Relaxed crystal structures

CeRu3B2 (P6/mmm), relaxed in PBE:
{"group": "P6/mmm", "cell": {"a": 5.535, "c": 3.009}, "sites": [["Ce", "1a", 0, 0, 0], ["Ru", "3g", 0.5, 0, 0.5], ["B", "2c", "1/3", "2/3", 0]]}

CeOs2B2 (Fddd), relaxed in PBE:
{"group": "Fddd", "origin": 2, "cell": {"a": 6.65, "b": 8.994, "c": 10.022}, "sites": [["Ce", "8a", 0.125, 0.125, 0.125], ["Os", "16g", 0.125, 0.125, 0.4871], ["B", "16f", 0.125, 0.4391, 0.125]]}

CeB4 (P4/mbm), relaxed in PBE:
{"group": "P4/mbm", "cell": {"a": 7.175, "c": 4.075}, "sites": [["Ce", "4g", 0.3132, 0.8132, 0], ["B", "4e", 0, 0, 0.202], ["B", "4h", 0.088, 0.588, 0.5], ["B", "8j", 0.1761, 0.0386, 0.5]]}

CeTa4B4 (Immm), relaxed in PBE:
{"group": "Immm", "cell": {"a": 3.271, "b": 23.526, "c": 3.139}, "sites": [["Ce", "2a", 0, 0, 0], ["Ta", "4g", 0, 0.3972, 0], ["Ta", "4h", 0, 0.2895, 0.5], ["B", "4g", 0, 0.1354, 0], ["B", "4h", 0, 0.1782, 0.5]]}

CeTa4B5 (Cmcm), relaxed in PBE:
{"group": "Cmcm", "cell": {"a": 3.313, "b": 49.372, "c": 3.151}, "sites": [["Ce", "4c", 0, 0.2117, 0.25], ["Ta", "4c", 0, 0.0257, 0.25], ["Ta", "4c", 0, 0.4373, 0.25], ["Ta", "4c", 0, 0.6139, 0.25], ["Ta", "4c", 0, 0.8485, 0.25], ["B", "4c", 0, 0.4895, 0.25], ["B", "4c", 0, 0.0778, 0.25], ["B", "4c", 0, 0.9012, 0.25], ["B", "4c", 0, 0.6669, 0.25], ["B", "4c", 0, 0.3155, 0.25]]}

CeTa4B4 (Pmmn), relaxed in PBE:
{"group": "Pmmn", "origin": 2, "cell": {"a": 3.28, "b": 3.156, "c": 22.725}, "sites": [["Ce", "2a", 0.25, 0.25, 0.4458], ["Ta", "2a", 0.25, 0.25, 0.0403], ["Ta", "2b", 0.25, 0.75, 0.152], ["Ta", "2b", 0.25, 0.75, 0.7673], ["Ta", "2a", 0.25, 0.25, 0.6548], ["B", "2a", 0.25, 0.25, 0.9266], ["B", "2b", 0.25, 0.75, 0.881], ["B", "2b", 0.25, 0.75, 0.2665], ["B", "2a", 0.25, 0.25, 0.3105]]}

CeW4B5 (Cmcm), relaxed in PBE:
{"group": "Cmcm", "cell": {"a": 3.206, "b": 48.342, "c": 3.101}, "sites": [["Ce", "4c", 0, 0.2119, 0.25], ["W", "4c", 0, 0.0252, 0.25], ["W", "4c", 0, 0.4376, 0.25], ["W", "4c", 0, 0.6131, 0.25], ["W", "4c", 0, 0.8501, 0.25], ["B", "4c", 0, 0.4893, 0.25], ["B", "4c", 0, 0.077, 0.25], ["B", "4c", 0, 0.9015, 0.25], ["B", "4c", 0, 0.6657, 0.25], ["B", "4c", 0, 0.3168, 0.25]]}
